Relaxed crystal structures

Sc2O2Te (P-3m1), relaxed in r2SCAN:
{"group": "P-3m1", "cell": {"a": 3.66, "c": 6.845}, "sites": [["Te", "1a", 0, 0, 0], ["Sc", "2d", "1/3", "2/3", 0.3122], ["O", "2d", "1/3", "2/3", 0.6195]]}

Mg5Sc2O8 (I4/mmm), relaxed in r2SCAN:
{"group": "I4/mmm", "cell": {"a": 5.954, "c": 8.711}, "sites": [["Mg", "2b", 0, 0, 0.5], ["Mg", "8f", 0.25, 0.25, 0.25], ["Sc", "4c", 0, 0.5, 0], ["O", "4e", 0, 0, 0.2664], ["O", "8h", 0.2585, 0.2585, 0], ["O", "4d", 0, 0.5, 0.25]]}
